Relaxed surfaces of RuOs2V2Te (I4/mmm)

Miller indices refer to the conventional cell with roughly a = 4.2 Å, c = 24.7 Å. A slab's termination, or an adsorbate's site, needn't be the most stable one. Unless it was free, the lattice is the bulk crystal's, which may come from another functional.

A (001) slab (4 Os, 2 Ru, 2 Te and 4 V atoms), relaxed in RPBE:
12
Lattice="4.1729 0 0 0 4.1729 0 0 0 24.2783" pbc="T T F"
Te 0 0 7.253
Os 2.086 0 9.148
Os 0 2.086 9.148
V 2.086 2.086 10.529
V 0 0 10.577
Ru 2.086 0 12.139
Ru 0 2.086 12.139
V 0 0 13.702
V 2.086 2.086 13.749
Os 2.086 0 15.13
Os 0 2.086 15.13
Te 0 0 17.026

A (001) slab with H added as an adsorbate (1 H, 16 Os, 8 Ru, 8 Te and 16 V atoms), relaxed in RPBE with the first 28 atoms held:
49
Lattice="8.3458 0 0 0 8.3458 0 0 0 24.2783" pbc="T T F"
Te 0 0 6.003
Te 4.173 0 6.003
Te 0 4.173 6.003
Te 4.173 4.173 6.003
Os 2.086 0 7.898
Os 6.259 0 7.898
Os 0 2.086 7.898
Os 4.173 2.086 7.898
Os 2.086 4.173 7.898
Os 6.259 4.173 7.898
Os 0 6.259 7.898
Os 4.173 6.259 7.898
V 0 0 9.327
V 4.173 0 9.327
V 2.086 2.086 9.279
V 6.259 2.086 9.279
V 0 4.173 9.327
V 4.173 4.173 9.327
V 2.086 6.259 9.279
V 6.259 6.259 9.279
Ru 2.086 0 10.889
Ru 6.259 0 10.889
Ru 0 2.086 10.889
Ru 4.173 2.086 10.889
Ru 2.086 4.173 10.889
Ru 6.259 4.173 10.889
Ru 0 6.259 10.889
Ru 4.173 6.259 10.889
V 0.003 4.17 12.449
V 8.341 0.009 12.45
V 2.098 2.074 12.473
V 6.246 2.093 12.49
V 4.164 4.178 12.45
V 2.08 6.272 12.49
V 6.258 6.261 12.504
V 4.176 8.342 12.453
Os 6.264 0.014 13.896
Os 0.011 2.078 13.936
Os 4.183 2.084 13.9
Os 2.095 4.162 13.936
Os 6.259 4.166 13.887
Os 0.007 6.26 13.887
Os 4.159 6.255 13.896
Os 2.089 8.335 13.9
H 1.81 2.363 14.419
Te 4.204 4.188 15.799
Te 8.284 4.234 15.803
Te 4.181 8.338 15.788
Te 8.33 8.315 15.799

A (001) slab with H added as an adsorbate (1 H, 16 Os, 8 Ru, 8 Te and 16 V atoms), relaxed in RPBE with the first 28 atoms held:
49
Lattice="8.3458 0 0 0 8.3458 0 0 0 24.2783" pbc="T T F"
Te 0 0 6.003
Te 4.173 0 6.003
Te 0 4.173 6.003
Te 4.173 4.173 6.003
Os 2.086 0 7.898
Os 6.259 0 7.898
Os 0 2.086 7.898
Os 4.173 2.086 7.898
Os 2.086 4.173 7.898
Os 6.259 4.173 7.898
Os 0 6.259 7.898
Os 4.173 6.259 7.898
V 0 0 9.327
V 4.173 0 9.327
V 2.086 2.086 9.279
V 6.259 2.086 9.279
V 0 4.173 9.327
V 4.173 4.173 9.327
V 2.086 6.259 9.279
V 6.259 6.259 9.279
Ru 2.086 0 10.889
Ru 6.259 0 10.889
Ru 0 2.086 10.889
Ru 4.173 2.086 10.889
Ru 2.086 4.173 10.889
Ru 6.259 4.173 10.889
Ru 0 6.259 10.889
Ru 4.173 6.259 10.889
V -0.001 -0.001 12.451
V 4.174 -0.001 12.451
V 2.086 2.086 12.451
V 6.259 2.086 12.503
V -0.001 4.174 12.451
V 4.174 4.174 12.451
V 2.086 6.259 12.503
V 6.259 6.259 12.508
Os 2.086 0.008 13.918
Os 6.259 0.011 13.895
Os 0.008 2.086 13.918
Os 4.165 2.086 13.918
Os 2.086 4.165 13.918
Os 6.259 4.162 13.895
Os 0.011 6.259 13.895
Os 4.162 6.259 13.895
H 2.086 2.086 14.351
Te 4.198 4.198 15.799
Te 8.32 4.198 15.799
Te 4.198 8.32 15.799
Te 8.32 8.32 15.799

A (001) slab with H added as an adsorbate (1 H, 16 Os, 8 Ru, 8 Te and 16 V atoms), relaxed in RPBE with the first 28 atoms held:
49
Lattice="8.3458 0 0 0 8.3458 0 0 0 24.2783" pbc="T T F"
Te 0 0 6.003
Te 4.173 0 6.003
Te 0 4.173 6.003
Te 4.173 4.173 6.003
Os 2.086 0 7.898
Os 6.259 0 7.898
Os 0 2.086 7.898
Os 4.173 2.086 7.898
Os 2.086 4.173 7.898
Os 6.259 4.173 7.898
Os 0 6.259 7.898
Os 4.173 6.259 7.898
V 0 0 9.327
V 4.173 0 9.327
V 2.086 2.086 9.279
V 6.259 2.086 9.279
V 0 4.173 9.327
V 4.173 4.173 9.327
V 2.086 6.259 9.279
V 6.259 6.259 9.279
Ru 2.086 0 10.889
Ru 6.259 0 10.889
Ru 0 2.086 10.889
Ru 4.173 2.086 10.889
Ru 2.086 4.173 10.889
Ru 6.259 4.173 10.889
Ru 0 6.259 10.889
Ru 4.173 6.259 10.889
V 0.001 0.034 12.426
V 0.001 4.139 12.426
V 4.173 0.012 12.453
V 2.07 2.086 12.534
V 6.278 2.086 12.532
V 4.173 4.161 12.453
V 2.093 6.259 12.476
V 6.253 6.259 12.476
Os -0.001 6.259 13.833
Os 4.174 2.086 13.89
Os 2.077 4.184 13.89
Os 6.269 4.186 13.889
Os 4.173 6.259 13.875
Os 2.077 8.334 13.89
Os 6.269 8.333 13.889
Os 8.344 2.086 14.017
H 8.344 2.086 15.69
Te 4.173 4.181 15.771
Te -0.001 4.383 15.767
Te -0.001 8.136 15.767
Te 4.173 8.337 15.771

A (001) slab with O2H added as an adsorbate (1 H, 2 O, 16 Os, 8 Ru, 8 Te and 16 V atoms), relaxed in RPBE with the first 28 atoms held:
51
Lattice="8.3458 0 0 0 8.3458 0 0 0 24.2783" pbc="T T F"
Te 0 0 6.003
Te 4.173 0 6.003
Te 0 4.173 6.003
Te 4.173 4.173 6.003
Os 2.086 0 7.898
Os 6.259 0 7.898
Os 0 2.086 7.898
Os 4.173 2.086 7.898
Os 2.086 4.173 7.898
Os 6.259 4.173 7.898
Os 0 6.259 7.898
Os 4.173 6.259 7.898
V 0 0 9.327
V 4.173 0 9.327
V 2.086 2.086 9.279
V 6.259 2.086 9.279
V 0 4.173 9.327
V 4.173 4.173 9.327
V 2.086 6.259 9.279
V 6.259 6.259 9.279
Ru 2.086 0 10.889
Ru 6.259 0 10.889
Ru 0 2.086 10.889
Ru 4.173 2.086 10.889
Ru 2.086 4.173 10.889
Ru 6.259 4.173 10.889
Ru 0 6.259 10.889
Ru 4.173 6.259 10.889
V 4.172 0 12.437
V 0.001 4.173 12.437
V 0.001 0.001 12.452
V 2.091 2.091 12.497
V 6.255 2.092 12.495
V 4.173 4.173 12.456
V 2.092 6.254 12.497
V 6.255 6.254 12.496
Os 2.119 0 13.892
Os 6.231 0 13.888
Os 0 2.12 13.89
Os 4.173 2.087 13.895
Os 2.088 4.173 13.896
Os 6.259 4.173 13.896
Os 0 6.23 13.892
Os 4.174 6.258 13.895
Te 8.342 8.341 15.659
Te 4.18 0 15.786
Te 0 4.174 15.786
Te 4.174 4.173 15.782
O 8.202 8.32 17.879
O 0.746 7.351 18.472
H 1.489 7.919 18.763
